Relaxed structures: Fm-3m Ag(110) on R-3c Al2O3(01-12)

6 cells of Ag(110) on 3 of Al2O3(01-12), with [1-1-2] along [01-1-1]; the film is strained by +2.3% and +0.7% in the plane and −1.0% along its normal. The learned potential PET-MAD placed the film on the substrate, for up to three pairs of terminations. DFT then relaxed up to 6 Å on each side of the interface, with the rest of the substrate held and the rest of the film rigid, and the same atoms of each slab alone.

The interface (Ag48Al60O90), relaxed in r2SCAN+rVV10:
198
Lattice="0 5.1145 0 -14.2472 0 0 0 0 40.96" pbc="T T F"
O -11.106 1.017 6.532
O -6.357 1.017 6.532
O -1.608 1.017 6.532
O -10.264 3.575 6.533
O -5.515 3.575 6.533
O -0.766 3.575 6.533
Al -9.633 0.123 6.94
Al -4.884 0.123 6.94
Al -0.135 0.123 6.94
Al -11.737 2.68 6.94
Al -6.988 2.68 6.94
Al -2.239 2.68 6.94
O -13.317 1.597 7.446
O -8.568 1.597 7.446
O -3.819 1.597 7.446
O -12.803 4.154 7.446
O -8.053 4.154 7.446
O -3.304 4.154 7.446
Al -11.89 0.474 8.221
Al -7.141 0.474 8.221
Al -2.392 0.474 8.221
Al -14.229 3.032 8.222
Al -9.48 3.032 8.222
Al -4.731 3.032 8.222
O -11.137 2.291 8.671
O -6.388 2.291 8.671
O -1.639 2.291 8.671
O -10.233 4.849 8.671
O -5.484 4.849 8.671
O -0.735 4.849 8.671
O -12.609 0.562 9.947
O -7.86 0.562 9.947
O -3.111 0.562 9.947
O -13.511 3.118 9.948
O -8.762 3.118 9.948
O -4.013 3.118 9.948
Al -11.872 2.348 10.333
Al -7.122 2.348 10.333
Al -2.373 2.348 10.333
Al -9.499 4.905 10.334
Al -4.75 4.905 10.334
Al -0.001 4.905 10.334
O -10.418 1.233 11.041
O -5.669 1.233 11.041
O -0.92 1.233 11.041
O -10.953 3.791 11.041
O -6.203 3.791 11.041
O -1.454 3.791 11.041
Al -11.873 0.119 11.749
Al -7.124 0.119 11.749
Al -2.374 0.119 11.749
Al -9.498 2.676 11.749
Al -4.749 2.676 11.749
Al 0 2.676 11.749
O -12.6 1.909 12.104
O -7.851 1.909 12.104
O -3.102 1.909 12.104
O -13.52 4.466 12.104
O -8.771 4.466 12.104
O -4.022 4.466 12.104
O -11.145 0.206 13.45
O -6.396 0.206 13.45
O -1.647 0.206 13.45
O -10.225 2.763 13.45
O -5.476 2.763 13.45
O -0.727 2.763 13.45
Al -11.873 1.996 13.805
Al -7.124 1.996 13.805
Al -2.374 1.996 13.805
Al -9.498 4.553 13.805
Al -4.749 4.553 13.805
Al 0 4.553 13.805
O -13.327 0.881 14.513
O -8.578 0.881 14.513
O -3.829 0.881 14.513
O -12.793 3.438 14.513
O -8.044 3.438 14.513
O -3.295 3.438 14.513
Al -9.498 2.323 15.221
Al -4.749 2.323 15.221
Al 0 2.323 15.221
Al -11.873 4.881 15.221
Al -7.124 4.881 15.221
Al -2.374 4.881 15.221
O -11.145 1.556 15.576
O -6.396 1.556 15.576
O -1.647 1.556 15.576
O -10.225 4.114 15.576
O -5.476 4.114 15.576
O -0.727 4.114 15.576
O -13.52 2.411 16.922
O -8.771 2.411 16.922
O -4.022 2.411 16.922
O -12.6 4.968 16.922
O -7.851 4.968 16.922
O -3.102 4.968 16.922
Al -11.873 1.643 17.277
Al -7.124 1.643 17.277
Al -2.374 1.643 17.277
Al -9.498 4.201 17.277
Al -4.749 4.201 17.277
Al 0 4.201 17.277
O -10.419 0.529 17.972
O -5.667 0.524 17.972
O -0.922 0.529 17.979
O -10.955 3.088 17.971
O -6.2 3.081 17.974
O -1.456 3.084 17.977
Al -9.495 1.969 18.683
Al -4.751 1.962 18.685
Al 0.001 1.973 18.691
Al -11.873 4.529 18.688
Al -7.126 4.521 18.683
Al -2.374 4.525 18.688
O -12.608 1.207 19.072
O -7.849 1.199 19.064
O -3.107 1.196 19.073
O -13.52 3.766 19.069
O -8.769 3.759 19.064
O -4.012 3.751 19.075
O -10.223 2.037 20.348
O -5.468 2.004 20.367
O -0.731 2.043 20.371
O -11.162 4.597 20.363
O -6.389 4.564 20.353
O -1.645 4.593 20.37
Al -11.869 1.298 20.787
Al -7.132 1.266 20.785
Al -2.375 1.283 20.778
Al -9.519 3.845 20.777
Al -4.74 3.819 20.785
Al -14.23 3.859 20.786
O -8.568 0.154 21.517
O -12.81 2.738 21.544
O -8.052 2.704 21.539
O -3.81 0.141 21.569
O -13.328 0.184 21.561
O -3.296 2.709 21.551
Al -9.582 1.65 22.109
Al -4.843 1.604 22.129
Al -0.076 1.671 22.121
Al -7.053 4.167 22.086
Al -2.284 4.191 22.119
Al -11.78 4.235 22.163
O -6.353 0.725 22.481
O -11.109 0.798 22.475
O -1.597 0.774 22.485
O -10.268 3.333 22.469
O -5.52 3.294 22.472
O -0.762 3.345 22.511
Ag -14.037 4.497 24.534
Ag -2.34 1.34 24.617
Ag -11.719 2.829 24.615
Ag -4.591 3.191 24.641
Ag -7.003 4.903 24.718
Ag -9.342 1.262 24.773
Ag -11.76 0.301 25.911
Ag -14.105 1.983 25.868
Ag -9.353 3.828 25.941
Ag -2.227 3.888 25.918
Ag -4.619 0.584 25.969
Ag -6.979 2.314 25.952
Ag -2.204 1.317 27.389
Ag -11.727 2.926 27.387
Ag -4.614 3.08 27.407
Ag -14.135 4.629 27.361
Ag -6.969 4.787 27.44
Ag -9.392 1.276 27.467
Ag -11.771 0.404 28.795
Ag -4.584 0.481 28.821
Ag -14.094 2.134 28.793
Ag -6.99 2.176 28.81
Ag -9.358 3.85 28.807
Ag -2.238 3.857 28.809
Ag -9.358 1.298 30.218
Ag -2.235 1.298 30.218
Ag -11.733 3.003 30.218
Ag -4.609 3.003 30.218
Ag -14.107 4.708 30.218
Ag -6.984 4.708 30.218
Ag -11.732 0.444 31.618
Ag -4.608 0.444 31.618
Ag -14.107 2.149 31.618
Ag -6.983 2.149 31.618
Ag -9.357 3.854 31.618
Ag -2.234 3.854 31.618
Ag -9.357 1.294 33.114
Ag -2.234 1.294 33.114
Ag -11.732 2.999 33.114
Ag -4.608 2.999 33.114
Ag -14.106 4.704 33.114
Ag -6.983 4.704 33.114
Ag -11.734 0.441 34.396
Ag -4.61 0.441 34.396
Ag -14.108 2.146 34.396
Ag -6.985 2.146 34.396
Ag -9.359 3.851 34.396
Ag -2.236 3.851 34.396

The strained slab of Fm-3m Ag(110) alone (Ag48), relaxed in r2SCAN+rVV10:
48
Lattice="0 5.1145 0 -14.2472 0 0 0 0 23.04" pbc="T T F"
Ag -9.366 1.302 6.624
Ag -2.239 1.302 6.624
Ag -11.738 3.003 6.623
Ag -4.614 3.005 6.624
Ag -14.112 4.706 6.623
Ag -6.989 4.709 6.624
Ag -11.738 0.446 7.907
Ag -4.612 0.446 7.905
Ag -14.111 2.149 7.906
Ag -6.988 2.151 7.905
Ag -9.362 3.858 7.906
Ag -2.238 3.857 7.906
Ag -9.363 1.292 9.408
Ag -2.24 1.296 9.408
Ag -11.737 3.001 9.408
Ag -4.615 2.999 9.408
Ag -14.114 4.707 9.407
Ag -6.986 4.705 9.408
Ag -11.739 0.443 10.8
Ag -4.615 0.443 10.8
Ag -14.112 2.149 10.8
Ag -6.99 2.148 10.801
Ag -9.364 3.851 10.8
Ag -2.241 3.851 10.8
Ag -9.365 1.297 12.239
Ag -2.242 1.297 12.239
Ag -11.74 3.002 12.239
Ag -4.616 3.002 12.239
Ag -14.114 4.707 12.239
Ag -6.991 4.707 12.239
Ag -11.739 0.443 13.638
Ag -4.615 0.443 13.638
Ag -14.113 2.148 13.638
Ag -6.99 2.148 13.638
Ag -9.364 3.853 13.638
Ag -2.241 3.853 13.638
Ag -9.364 1.293 15.134
Ag -2.24 1.293 15.134
Ag -11.739 2.998 15.134
Ag -4.615 2.998 15.134
Ag -14.113 4.703 15.134
Ag -6.99 4.703 15.134
Ag -11.741 0.44 16.417
Ag -4.617 0.44 16.417
Ag -14.115 2.145 16.417
Ag -6.992 2.145 16.417
Ag -9.366 3.85 16.417
Ag -2.243 3.85 16.417
